Relaxed structures from a DFT study of CHCC adsorbed on Mo/Si-terminated tetragonal MoSi2(110)

They can include metastable forms and reference structures, such as a clean host or a free molecule. Learned potentials proposed many of the starting structures, and made any amorphous part.

A slab (C3HMo28Si56), relaxed in rev-vdW-DF2 with the first 42 atoms held:
88
Lattice="12.0174 0 0 -6.0044 10.4182 0 0 0 22.5" pbc="T T F"
Si 10.746 0.245 6
Mo 8.155 0.744 6
Si 5.564 1.243 6
Si 3.021 1.733 6
Mo 0.43 2.232 6
Si 9.857 2.732 6
Si 7.314 3.222 6
Mo 4.723 3.721 6
Si 2.132 4.22 6
Si -0.411 4.71 6
Mo -3.002 5.209 6
Si 6.424 5.708 6
Si 3.881 6.198 6
Mo 1.29 6.697 6
Si -1.301 7.197 6
Si -3.844 7.686 6
Mo 5.583 8.186 6
Si 2.992 8.685 6
Si 0.449 9.175 6
Mo -2.142 9.674 6
Si -4.733 10.173 6
Mo 0 0 8.274
Si 9.426 0.499 8.274
Si 6.884 0.989 8.274
Mo 4.293 1.488 8.274
Si 1.702 1.988 8.274
Si -0.841 2.477 8.274
Mo 8.585 2.977 8.274
Si 5.994 3.476 8.274
Si 3.451 3.966 8.274
Mo 0.86 4.465 8.274
Si -1.731 4.964 8.274
Si 7.744 5.454 8.274
Mo 5.153 5.953 8.274
Si 2.562 6.452 8.274
Si 0.019 6.942 8.274
Mo -2.572 7.441 8.274
Si 6.854 7.941 8.274
Si 4.312 8.431 8.274
Mo 1.721 8.93 8.274
Si -0.871 9.429 8.274
Si -3.413 9.919 8.274
Mo 8.157 0.746 10.516
Mo 0.429 2.233 10.522
Si 7.33 3.215 10.534
Si 2.117 4.22 10.533
Mo 9.012 5.208 10.518
Mo 1.296 6.699 10.516
Mo 5.582 8.198 10.505
Mo -2.142 9.675 10.519
Si 10.745 0.245 10.568
Si 5.57 1.23 10.587
Si 3.01 1.724 10.59
Si 9.865 2.732 10.571
Mo 4.72 3.703 10.585
Si -0.415 4.715 10.567
Si 6.424 5.722 10.578
Si 3.885 6.213 10.578
Si -1.298 7.193 10.56
Si -3.847 7.686 10.554
Si 2.993 8.689 10.56
Si 0.444 9.174 10.563
Si -4.729 10.171 10.565
Mo 8.593 2.98 12.713
Mo 0.862 4.475 12.708
Mo 5.161 6.003 12.73
Mo -2.571 7.445 12.699
Mo 1.711 8.941 12.707
Mo -6 10.41 12.712
Si 9.403 0.505 12.838
Si 6.945 0.985 12.826
Mo 4.282 1.434 12.845
Si 1.638 1.999 12.836
Si 6.143 3.559 12.802
Si 3.346 4.093 12.805
Si -1.75 4.972 12.826
Si 0.04 6.945 12.822
Si 6.843 7.952 12.801
Si 4.323 8.439 12.8
Si -0.904 9.388 12.814
Si -3.392 9.873 12.818
Si -0.803 2.482 12.856
Si 7.783 5.487 12.859
Si 2.533 6.5 12.856
C 4.676 3.46 14.017
C 4.475 2.424 14.889
C 4.234 1.186 15.107
H 4.092 0.461 15.898

A slab (C3HMo28Si56), relaxed in rev-vdW-DF2 with the first 42 atoms held:
88
Lattice="12.0174 0 0 -6.0044 10.4182 0 0 0 22.5" pbc="T T F"
Si 10.746 0.245 6
Mo 8.155 0.744 6
Si 5.564 1.243 6
Si 3.021 1.733 6
Mo 0.43 2.232 6
Si 9.857 2.732 6
Si 7.314 3.222 6
Mo 4.723 3.721 6
Si 2.132 4.22 6
Si -0.411 4.71 6
Mo -3.002 5.209 6
Si 6.424 5.708 6
Si 3.881 6.198 6
Mo 1.29 6.697 6
Si -1.301 7.197 6
Si -3.844 7.686 6
Mo 5.583 8.186 6
Si 2.992 8.685 6
Si 0.449 9.175 6
Mo -2.142 9.674 6
Si -4.733 10.173 6
Mo 0 0 8.274
Si 9.426 0.499 8.274
Si 6.884 0.989 8.274
Mo 4.293 1.488 8.274
Si 1.702 1.988 8.274
Si -0.841 2.477 8.274
Mo 8.585 2.977 8.274
Si 5.994 3.476 8.274
Si 3.451 3.966 8.274
Mo 0.86 4.465 8.274
Si -1.731 4.964 8.274
Si 7.744 5.454 8.274
Mo 5.153 5.953 8.274
Si 2.562 6.452 8.274
Si 0.019 6.942 8.274
Mo -2.572 7.441 8.274
Si 6.854 7.941 8.274
Si 4.312 8.431 8.274
Mo 1.721 8.93 8.274
Si -0.871 9.429 8.274
Si -3.413 9.919 8.274
Mo 8.162 0.743 10.545
Mo 0.423 2.219 10.535
Mo 4.719 3.703 10.505
Mo -2.998 5.226 10.501
Si 6.43 5.694 10.55
Mo 1.296 6.701 10.526
Mo 5.585 8.195 10.542
Mo -2.14 9.673 10.517
Si 10.745 0.245 10.572
Si 5.569 1.239 10.578
Si 3.017 1.73 10.564
Si 9.857 2.76 10.558
Si 7.306 3.233 10.556
Si 2.128 4.211 10.563
Si -0.409 4.723 10.558
Si 3.88 6.17 10.555
Si -1.297 7.201 10.562
Si -3.847 7.692 10.571
Si 2.993 8.684 10.584
Si 0.454 9.175 10.581
Si -4.729 10.171 10.573
Mo 4.277 1.47 12.713
Mo 8.559 3.043 12.703
Mo 0.848 4.463 12.705
Mo 5.18 5.894 12.698
Mo -2.565 7.462 12.712
Mo -0.017 0.029 12.828
Si 9.344 0.749 12.787
Si 1.674 1.98 12.831
Si -0.832 2.552 12.839
Si 5.964 3.426 12.82
Si 3.469 3.952 12.814
Si -1.757 4.98 12.814
Si 7.763 5.505 12.811
Si 0.042 6.976 12.819
Si 4.271 8.134 12.767
Mo 1.759 8.918 12.764
Si -0.882 9.427 12.817
Si -3.413 9.949 12.815
Si 6.871 1.009 12.903
Si 2.516 6.397 12.866
Si 6.845 7.886 12.851
C 3.917 9.677 13.786
C 4.834 10.008 14.772
C 11.984 0.007 15.133
H 0.602 0.208 15.983

A slab (C3HMo28Si56), relaxed in rev-vdW-DF2 with the first 42 atoms held:
88
Lattice="12.0174 0 0 -6.0044 10.4182 0 0 0 22.5" pbc="T T F"
Si 10.746 0.245 6
Mo 8.155 0.744 6
Si 5.564 1.243 6
Si 3.021 1.733 6
Mo 0.43 2.232 6
Si 9.857 2.732 6
Si 7.314 3.222 6
Mo 4.723 3.721 6
Si 2.132 4.22 6
Si -0.411 4.71 6
Mo -3.002 5.209 6
Si 6.424 5.708 6
Si 3.881 6.198 6
Mo 1.29 6.697 6
Si -1.301 7.197 6
Si -3.844 7.686 6
Mo 5.583 8.186 6
Si 2.992 8.685 6
Si 0.449 9.175 6
Mo -2.142 9.674 6
Si -4.733 10.173 6
Mo 0 0 8.274
Si 9.426 0.499 8.274
Si 6.884 0.989 8.274
Mo 4.293 1.488 8.274
Si 1.702 1.988 8.274
Si -0.841 2.477 8.274
Mo 8.585 2.977 8.274
Si 5.994 3.476 8.274
Si 3.451 3.966 8.274
Mo 0.86 4.465 8.274
Si -1.731 4.964 8.274
Si 7.744 5.454 8.274
Mo 5.153 5.953 8.274
Si 2.562 6.452 8.274
Si 0.019 6.942 8.274
Mo -2.572 7.441 8.274
Si 6.854 7.941 8.274
Si 4.312 8.431 8.274
Mo 1.721 8.93 8.274
Si -0.871 9.429 8.274
Si -3.413 9.919 8.274
Mo 8.166 0.747 10.518
Mo 0.436 2.229 10.534
Mo 4.715 3.725 10.523
Mo 9.012 5.193 10.5
Mo 1.29 6.711 10.51
Si -3.855 7.644 10.546
Mo 5.582 8.184 10.525
Si -4.745 10.19 10.533
Si 10.745 0.241 10.578
Si 5.569 1.251 10.585
Si 3.023 1.741 10.56
Si 9.864 2.73 10.561
Si 7.31 3.221 10.56
Si 2.131 4.244 10.56
Si -0.419 4.723 10.556
Si 6.422 5.697 10.568
Si 3.875 6.21 10.559
Si -1.291 7.191 10.561
Si 2.987 8.686 10.564
Si 0.448 9.189 10.58
Mo -2.133 9.69 10.57
Si -3.581 9.509 12.639
Mo 8.583 2.958 12.697
Mo 0.84 4.512 12.701
Mo 5.129 5.939 12.7
Mo -2.568 7.34 12.694
Mo 1.712 8.959 12.715
Si 9.431 0.505 12.839
Si 6.91 1.005 12.806
Mo 4.263 1.563 12.784
Si 1.603 2.215 12.805
Si 5.978 3.464 12.826
Si 3.454 4.006 12.839
Si -1.759 4.908 12.821
Si 7.75 5.403 12.82
Si 2.535 6.473 12.827
Si 0.031 6.954 12.84
Si 4.313 8.454 12.818
Mo -5.924 10.394 12.757
Si -0.857 2.497 12.863
Si 6.753 7.829 12.914
Si -0.87 9.301 13.046
C 2.088 0.646 13.792
C 3.263 0.496 14.449
C 4.56 0.059 14.507
H 5.209 0.217 15.373

A slab (C3HMo28Si56), relaxed in rev-vdW-DF2 with the first 42 atoms held:
88
Lattice="12.0174 0 0 -6.0044 10.4182 0 0 0 22.5" pbc="T T F"
Si 10.746 0.245 6
Mo 8.155 0.744 6
Si 5.564 1.243 6
Si 3.021 1.733 6
Mo 0.43 2.232 6
Si 9.857 2.732 6
Si 7.314 3.222 6
Mo 4.723 3.721 6
Si 2.132 4.22 6
Si -0.411 4.71 6
Mo -3.002 5.209 6
Si 6.424 5.708 6
Si 3.881 6.198 6
Mo 1.29 6.697 6
Si -1.301 7.197 6
Si -3.844 7.686 6
Mo 5.583 8.186 6
Si 2.992 8.685 6
Si 0.449 9.175 6
Mo -2.142 9.674 6
Si -4.733 10.173 6
Mo 0 0 8.274
Si 9.426 0.499 8.274
Si 6.884 0.989 8.274
Mo 4.293 1.488 8.274
Si 1.702 1.988 8.274
Si -0.841 2.477 8.274
Mo 8.585 2.977 8.274
Si 5.994 3.476 8.274
Si 3.451 3.966 8.274
Mo 0.86 4.465 8.274
Si -1.731 4.964 8.274
Si 7.744 5.454 8.274
Mo 5.153 5.953 8.274
Si 2.562 6.452 8.274
Si 0.019 6.942 8.274
Mo -2.572 7.441 8.274
Si 6.854 7.941 8.274
Si 4.312 8.431 8.274
Mo 1.721 8.93 8.274
Si -0.871 9.429 8.274
Si -3.413 9.919 8.274
Si 10.761 0.244 10.533
Si 5.546 1.25 10.534
Mo 0.432 2.232 10.522
Mo 4.72 3.719 10.516
Mo -3.002 5.207 10.519
Mo 1.29 6.684 10.505
Mo 5.577 8.184 10.516
Mo -2.139 9.675 10.518
Mo 8.158 0.761 10.585
Si 3.012 1.732 10.571
Si 9.867 2.74 10.59
Si 7.307 3.235 10.587
Si 2.132 4.22 10.568
Si -0.415 4.712 10.565
Si 6.428 5.708 10.563
Si 3.88 6.194 10.56
Si -1.297 7.196 10.555
Si -3.846 7.69 10.56
Si 2.988 8.67 10.579
Si 0.449 9.16 10.578
Si -4.729 10.168 10.567
Mo 4.283 1.484 12.713
Mo 0.856 4.474 12.712
Mo 5.161 5.942 12.707
Mo -2.574 7.436 12.699
Mo 1.712 8.882 12.731
Mo 6.011 10.407 12.708
Si 9.532 0.372 12.805
Si 6.733 0.908 12.801
Si -0.778 2.466 12.836
Mo 8.594 3.028 12.843
Si 5.931 3.481 12.827
Si 3.474 3.959 12.838
Si -1.752 5.007 12.818
Si 7.776 5.493 12.814
Si 2.55 6.445 12.799
Si 0.031 6.932 12.801
Si 6.833 7.938 12.822
Si -3.394 9.91 12.827
Si 1.662 1.983 12.856
Si 4.34 8.383 12.857
Si -0.91 9.395 12.859
C 8.199 1.002 14.016
C 8.401 2.038 14.889
C 8.648 3.274 15.107
H 8.795 3.997 15.898

A slab (C3HMo28Si56), relaxed in rev-vdW-DF2 with the first 42 atoms held:
88
Lattice="12.0174 0 0 -6.0044 10.4182 0 0 0 22.5" pbc="T T F"
Si 10.746 0.245 6
Mo 8.155 0.744 6
Si 5.564 1.243 6
Si 3.021 1.733 6
Mo 0.43 2.232 6
Si 9.857 2.732 6
Si 7.314 3.222 6
Mo 4.723 3.721 6
Si 2.132 4.22 6
Si -0.411 4.71 6
Mo -3.002 5.209 6
Si 6.424 5.708 6
Si 3.881 6.198 6
Mo 1.29 6.697 6
Si -1.301 7.197 6
Si -3.844 7.686 6
Mo 5.583 8.186 6
Si 2.992 8.685 6
Si 0.449 9.175 6
Mo -2.142 9.674 6
Si -4.733 10.173 6
Mo 0 0 8.274
Si 9.426 0.499 8.274
Si 6.884 0.989 8.274
Mo 4.293 1.488 8.274
Si 1.702 1.988 8.274
Si -0.841 2.477 8.274
Mo 8.585 2.977 8.274
Si 5.994 3.476 8.274
Si 3.451 3.966 8.274
Mo 0.86 4.465 8.274
Si -1.731 4.964 8.274
Si 7.744 5.454 8.274
Mo 5.153 5.953 8.274
Si 2.562 6.452 8.274
Si 0.019 6.942 8.274
Mo -2.572 7.441 8.274
Si 6.854 7.941 8.274
Si 4.312 8.431 8.274
Mo 1.721 8.93 8.274
Si -0.871 9.429 8.274
Si -3.413 9.919 8.274
Mo 8.157 0.744 10.519
Si 5.58 1.228 10.541
Mo 0.422 2.233 10.525
Si 7.333 3.216 10.526
Mo 4.725 3.704 10.548
Si 2.091 4.214 10.504
Mo 9.004 5.21 10.522
Mo 1.287 6.705 10.515
Mo 5.578 8.188 10.515
Mo -2.139 9.678 10.517
Si 10.749 0.242 10.58
Si 3.005 1.726 10.623
Si 9.864 2.73 10.57
Si -0.426 4.717 10.569
Si 6.418 5.714 10.584
Si 3.878 6.21 10.572
Si -1.304 7.198 10.567
Si -3.851 7.688 10.56
Si 2.992 8.691 10.566
Si 0.443 9.176 10.571
Si -4.736 10.183 10.565
Mo 8.585 2.973 12.713
Si 3.302 4.091 12.658
Mo 0.855 4.481 12.702
Mo 5.133 5.937 12.746
Mo -2.575 7.459 12.708
Mo 1.714 8.943 12.713
Mo -5.98 10.406 12.723
Si 9.403 0.504 12.843
Si 6.908 0.991 12.826
Mo 4.291 1.517 12.798
Si -0.797 2.478 12.85
Si 6.126 3.496 12.778
Si -1.76 4.972 12.832
Si 2.516 6.503 12.85
Si 0.028 6.957 12.829
Si 6.828 7.909 12.811
Si 4.335 8.432 12.814
Si -0.907 9.433 12.83
Si -3.403 9.909 12.774
Si 7.782 5.472 12.86
Si 1.635 2.017 13.203
C 4.677 3.55 14.039
C 2.971 1.765 14.732
C 3.987 2.651 14.753
H 2.721 1.045 15.513
